Relaxed surfaces of Ca2IrB (R3m)

Miller indices refer to the conventional cell with roughly a = 3.7 Å, c = 23.2 Å. A slab's termination, or an adsorbate's site, needn't be the most stable one. Unless it was free, the lattice is the bulk crystal's, which may come from another functional.

A (0001) slab (2 B, 4 Ca and 2 Ir atoms), relaxed in r2SCAN+rVV10 with the first 2 atoms held:
8
Lattice="3.6544 0 0 -1.8272 3.1648 0 0 0 26.9919" pbc="T T F"
Ca 0 0 11.753
Ca 0 2.11 15.239
Ca 0 0 7.542
Ir 1.827 1.055 9.622
B 0 2.11 9.628
Ir 0 0 17.37
B 1.827 1.055 17.368
Ca 0 2.11 19.452

A (0 1 -1 11) slab (7 B, 14 Ca and 7 Ir atoms), relaxed in r2SCAN+rVV10 with the first 12 atoms held:
28
Lattice="3.6544 0 0 1.8272 13.9424 0 0 0 29.0776" pbc="T T F"
Ir 3.654 10.717 12.198
Ca 3.654 6.03 12.773
Ca 3.654 13.65 12.796
B 3.654 8.963 13.37
Ir 1.827 8.083 13.952
Ca 1.827 3.396 14.527
Ca 1.827 11.016 14.55
B 1.827 6.329 15.125
Ir 3.654 5.449 15.706
Ca 3.654 0.762 16.282
Ca 3.654 8.382 16.305
B 3.654 3.695 16.879
Ca 1.827 13.909 7.379
B 3.654 2.505 8.192
Ir 1.827 1.863 8.631
Ca 3.654 11.329 9.269
B 1.827 0.236 9.878
Ir 1.827 13.344 10.443
Ca 3.654 2.515 10.918
Ca 1.827 8.695 11.053
B 1.827 11.62 11.61
Ir 1.827 2.838 17.459
Ca 1.827 5.714 18.057
Ca 3.654 11.957 18.145
B 1.827 1.035 18.562
Ir 3.654 0.197 19.078
Ca 3.654 2.952 19.81
Ca 3.654 13.869 21.285

A (1 0 -1 10) slab (7 B, 14 Ca and 7 Ir atoms), relaxed in r2SCAN+rVV10 with the first 12 atoms held:
28
Lattice="3.6544 0 0 0 13.0775 0 0 0 29.6651" pbc="T T F"
Ir 1.827 5.496 12.341
Ca 1.827 2.542 12.803
Ca 1.827 10.155 13.121
B 1.827 7.2 13.585
Ir 0 8.049 14.211
Ca 0 5.095 14.674
Ca 0 12.708 14.992
B 0 9.753 15.455
Ir 1.827 10.602 16.081
Ca 1.827 7.648 16.544
Ca 1.827 2.184 16.862
B 1.827 12.306 17.325
Ca 0 2.547 7.372
B 0 13.052 8.065
Ir 1.827 0.593 8.536
Ca 1.827 5.028 9.391
B 1.827 2.155 9.86
Ir 0 2.958 10.466
Ca 0 12.901 10.788
Ca 0 7.607 11.285
B 0 4.626 11.711
Ir 0 0.045 17.948
Ca 0 10.195 18.415
Ca 0 4.855 18.857
B 0 1.806 19.12
Ir 1.827 2.617 19.678
Ca 1.827 12.912 20.286
Ca 0 2.779 21.897

A (01-18) slab (7 B, 14 Ca and 7 Ir atoms), relaxed in r2SCAN+rVV10 with the first 16 atoms held:
28
Lattice="3.6544 0 0 0 11.4437 0 0 0 30.9737" pbc="T T F"
Ca 0 6.763 11.785
B 0 9.753 11.925
Ir 1.827 8.972 12.635
Ca 1.827 0.519 12.777
Ca 1.827 4.429 13.922
B 1.827 7.419 14.063
Ir 0 6.638 14.773
Ca 0 9.629 14.914
Ca 0 2.095 16.06
B 0 5.085 16.2
Ir 1.827 4.304 16.91
Ca 1.827 7.295 17.051
Ca 1.827 11.205 18.197
B 1.827 2.751 18.338
Ir 0 1.97 19.047
Ca 0 4.961 19.189
Ca 0 11.38 7.374
B 0 2.566 7.811
Ir 1.827 1.996 8.342
Ca 1.827 9.111 9.639
B 1.827 0.57 9.809
Ca 0 2.991 10.499
Ir 0 11.275 10.498
B 0 0.365 20.41
Ca 0 8.777 20.471
Ir 1.827 11.075 21.056
Ca 1.827 2.472 21.341
Ca 0 11.162 23.275
